Relaxed structures: P63/mmc WS2(0001) on Imm2 SrSi6N8(010)

9 cells of WS2(0001) on 2 of SrSi6N8(010), with [2-1-10] along [101]; the film is strained by +1.2% and −4.5% in the plane and +1.5% along its normal. The learned potential PET-MAD placed the film on the substrate, for up to three pairs of terminations. DFT then relaxed up to 6 Å on each side of the interface, with the rest of the substrate held and the rest of the film rigid, and the same atoms of each slab alone.

The strained slab of P63/mmc WS2(0001) alone (72 S and 36 W atoms), relaxed in r2SCAN+rVV10:
108
Lattice="4.8067 7.8632 0 -4.8067 7.8632 0 0 0 35.84" pbc="T T F"
S -0.388 1.226 6.872
S -1.99 3.847 6.872
S 1.215 3.847 6.872
S -3.592 6.468 6.872
S -0.387 6.468 6.872
S 2.817 6.468 6.872
S -1.99 9.089 6.872
S 1.215 9.089 6.872
S -0.388 11.71 6.872
W 1.215 2.08 8.452
W -0.388 4.701 8.453
W 2.817 4.701 8.452
W -1.99 7.322 8.452
W 1.215 7.322 8.452
W 4.419 7.322 8.452
W -0.388 9.943 8.452
W 2.817 9.943 8.452
W 1.215 12.564 8.452
S -0.388 1.226 10.031
S -1.99 3.847 10.031
S 1.215 3.847 10.031
S -3.592 6.468 10.031
S -0.388 6.468 10.031
S 2.817 6.468 10.031
S -1.99 9.089 10.031
S 1.215 9.089 10.031
S -0.388 11.71 10.031
S -0.386 3.059 13.166
S -1.988 5.681 13.166
S 1.216 5.681 13.166
S -3.59 8.302 13.166
S -0.386 8.302 13.166
S 2.819 8.302 13.166
S -1.988 10.923 13.166
S 1.216 10.923 13.166
S -0.386 13.544 13.166
W 1.217 2.203 14.746
W -0.386 4.824 14.746
W 2.819 4.824 14.746
W -1.988 7.445 14.746
W 1.217 7.445 14.746
W 4.421 7.445 14.746
W -0.386 10.066 14.746
W 2.819 10.066 14.746
W 1.217 12.687 14.746
S -0.387 3.061 16.327
S -1.989 5.682 16.327
S 1.216 5.682 16.327
S -3.591 8.303 16.327
S -0.387 8.303 16.327
S 2.818 8.303 16.327
S -1.989 10.924 16.327
S 1.216 10.924 16.327
S -0.387 13.545 16.327
S 1.215 2.195 19.469
S -0.387 4.816 19.469
S 2.817 4.816 19.469
S -1.989 7.437 19.469
S 1.215 7.437 19.469
S 4.42 7.437 19.469
S -0.387 10.058 19.469
S 2.817 10.058 19.469
S 1.215 12.679 19.469
W -0.388 3.051 21.048
W -1.99 5.673 21.048
W 1.215 5.673 21.048
W -3.592 8.294 21.048
W -0.388 8.294 21.048
W 2.817 8.294 21.048
W -1.99 10.915 21.048
W 1.215 10.915 21.048
W -0.388 13.536 21.048
S 1.216 2.194 22.627
S -0.386 4.815 22.627
S 2.818 4.815 22.627
S -1.989 7.436 22.627
S 1.216 7.436 22.627
S 4.42 7.436 22.627
S -0.386 10.057 22.627
S 2.818 10.057 22.627
S 1.216 12.678 22.627
S -0.386 3.017 25.676
S -1.988 5.638 25.676
S 1.216 5.638 25.676
S -3.59 8.259 25.676
S -0.386 8.259 25.676
S 2.818 8.259 25.676
S -1.988 10.88 25.676
S 1.216 10.88 25.676
S -0.386 13.501 25.676
W 1.216 2.161 27.256
W -0.386 4.782 27.256
W 2.818 4.782 27.256
W -1.989 7.403 27.256
W 1.216 7.403 27.256
W 4.42 7.403 27.256
W -0.386 10.024 27.256
W 2.818 10.024 27.256
W 1.216 12.645 27.256
S -0.386 3.022 28.836
S -1.988 5.643 28.836
S 1.216 5.643 28.836
S -3.59 8.264 28.836
S -0.386 8.264 28.836
S 2.819 8.264 28.836
S -1.988 10.885 28.836
S 1.216 10.885 28.836
S -0.386 13.506 28.836
